Relaxed structures: Fm-3m KCl(100) on P63mc MgTe(10-10)

5 cells of KCl(100) on 3 of MgTe(10-10), with [011] along [1-210]; the film is strained by +3.2% and +1.1% in the plane and −0.3% along its normal. The learned potential PET-MAD placed the film on the substrate, for up to three pairs of terminations. DFT then relaxed up to 6 Å on each side of the interface, with the rest of the substrate held and the rest of the film rigid, and the same atoms of each slab alone.

The interface (30 Cl, 30 K, 30 Mg and 30 Te atoms), relaxed in r2SCAN+rVV10:
120
Lattice="4.5544 0 0 0 22.3084 0 0 0 50.4" pbc="T T F"
Te 4.552 4.424 7.295
Te 4.552 11.861 7.295
Te 4.552 19.297 7.295
Mg 0.001 6.939 8.154
Mg 0.001 14.375 8.154
Mg 0.001 21.811 8.154
Mg 2.276 3.749 8.717
Mg 2.276 11.185 8.717
Mg 2.276 18.621 8.717
Te 2.28 0.881 8.852
Te 2.28 8.317 8.852
Te 2.28 15.753 8.852
Te 2.277 4.636 11.422
Te 2.277 12.072 11.422
Te 2.277 19.508 11.422
Mg 2.276 7.42 11.513
Mg 2.276 14.856 11.513
Mg 2.276 22.292 11.513
Te 0 0.947 12.767
Mg 0 3.738 12.767
Te 0 8.383 12.767
Mg 0 11.174 12.767
Te 0 15.819 12.767
Mg 0 18.61 12.767
Mg 0 0.02 15.396
Te 0 4.665 15.396
Mg 0 7.456 15.396
Te 0 12.101 15.396
Mg 0 14.892 15.396
Te 0 19.537 15.396
Te 2.277 0.947 16.711
Mg 2.277 3.738 16.711
Te 2.277 8.383 16.711
Mg 2.277 11.174 16.711
Te 2.277 15.819 16.711
Mg 2.277 18.61 16.711
Mg 2.277 0.02 19.34
Te 2.277 4.665 19.34
Mg 2.277 7.456 19.34
Te 2.277 12.101 19.34
Mg 2.277 14.892 19.34
Te 2.277 19.537 19.34
Te 0 8.469 20.545
Te 0 0.952 20.582
Mg 0 3.715 20.618
Te 0 15.827 20.62
Mg 0 18.634 20.708
Mg 0 11.262 20.757
Mg 0.002 7.431 23.072
Mg 0.001 0.211 23.236
Mg 0 14.892 23.239
Te 0.001 4.649 23.251
Te 4.553 19.667 23.367
Te 4.551 12.022 23.525
Mg 2.278 3.773 24.524
Te 2.279 8.066 24.5
Te 2.277 15.785 24.496
Mg 2.275 18.513 24.496
Te 2.279 1.02 24.584
Mg 2.274 10.793 24.669
Cl 2.276 4.668 26.859
Cl 2.271 18.924 26.937
K 0.003 7.117 26.97
Cl 2.27 10.739 27.11
K 4.547 21.115 27.118
K 4.549 16.565 27.331
K 4.55 2.511 27.48
K 4.548 12.722 27.482
Cl 2.271 14.615 27.976
Cl 2.271 0.591 28.085
Cl 4.552 7.558 30.232
K 2.279 9.941 30.416
Cl 4.55 3.198 30.636
K 2.274 5.315 30.572
Cl 4.55 16.659 30.648
K 2.271 18.819 30.592
Cl 0.001 12.072 30.658
Cl 4.547 20.937 30.687
K 2.278 14.402 30.821
K 2.268 0.84 30.875
Cl 2.276 0.938 33.776
K 4.553 3.169 33.776
Cl 2.276 5.4 33.776
K 4.553 7.631 33.776
Cl 2.276 9.862 33.776
K 4.553 12.092 33.776
Cl 2.276 14.323 33.776
K 4.553 16.554 33.776
Cl 2.276 18.785 33.776
K 4.553 21.016 33.776
K 2.276 0.938 36.887
Cl 4.553 3.169 36.887
K 2.276 5.4 36.887
Cl 4.553 7.631 36.887
K 2.276 9.862 36.887
Cl 4.553 12.092 36.887
K 2.276 14.323 36.887
Cl 4.553 16.554 36.887
K 2.276 18.785 36.887
Cl 4.553 21.016 36.887
Cl 2.27 0.936 39.999
K 0.01 3.177 40.001
Cl 2.27 5.398 39.999
K 0.01 7.639 40.001
Cl 2.27 9.86 39.999
K 0.01 12.1 40.001
Cl 2.27 14.321 39.999
K 0.01 16.562 40.001
Cl 2.27 18.783 39.999
K 0.01 21.024 40.001
K 2.276 0.938 43.088
Cl 4.552 3.167 43.107
K 2.276 5.4 43.088
Cl 4.552 7.628 43.107
K 2.276 9.862 43.088
Cl 4.552 12.09 43.107
K 2.276 14.323 43.088
Cl 4.552 16.552 43.107
K 2.276 18.785 43.088
Cl 4.552 21.014 43.107

The strained slab of Fm-3m KCl(100) alone (30 Cl and 30 K atoms), relaxed in r2SCAN+rVV10:
60
Lattice="4.5544 0 0 0 22.3084 0 0 0 28.8" pbc="T T F"
Cl 2.275 0.938 6.634
Cl 2.274 5.395 6.625
Cl 2.275 9.852 6.63
Cl 2.274 14.318 6.628
Cl 2.274 18.788 6.628
K 4.553 3.16 6.665
K 4.554 7.635 6.654
K 0.003 12.09 6.661
K 4.553 16.549 6.662
K 4.553 21.025 6.664
K 2.279 0.935 9.742
Cl 4.554 3.162 9.738
K 2.281 5.398 9.726
Cl 0.001 7.62 9.736
K 2.281 9.853 9.734
Cl 0.001 12.093 9.739
K 2.28 14.318 9.735
Cl 0 16.55 9.74
K 2.28 18.781 9.727
Cl 4.554 21.014 9.742
Cl 2.28 0.936 12.845
K 0.003 3.167 12.845
Cl 2.28 5.398 12.845
K 0.003 7.629 12.845
Cl 2.28 9.86 12.845
K 0.003 12.091 12.845
Cl 2.28 14.322 12.845
K 0.003 16.552 12.845
Cl 2.28 18.783 12.845
K 0.003 21.014 12.845
K 2.28 0.936 15.955
Cl 0.003 3.167 15.955
K 2.28 5.398 15.955
Cl 0.003 7.629 15.955
K 2.28 9.86 15.955
Cl 0.003 12.091 15.955
K 2.28 14.322 15.955
Cl 0.003 16.552 15.955
K 2.28 18.783 15.955
Cl 0.003 21.014 15.955
Cl 2.274 0.934 19.067
K 0.014 3.175 19.07
Cl 2.274 5.396 19.067
K 0.014 7.637 19.07
Cl 2.274 9.858 19.067
K 0.014 12.099 19.07
Cl 2.274 14.319 19.067
K 0.014 16.56 19.07
Cl 2.274 18.781 19.067
K 0.014 21.022 19.07
K 2.28 0.937 22.156
Cl 0.002 3.165 22.175
K 2.28 5.398 22.156
Cl 0.002 7.627 22.175
K 2.28 9.86 22.156
Cl 0.002 12.088 22.175
K 2.28 14.322 22.156
Cl 0.002 16.55 22.175
K 2.28 18.783 22.156
Cl 0.002 21.012 22.175
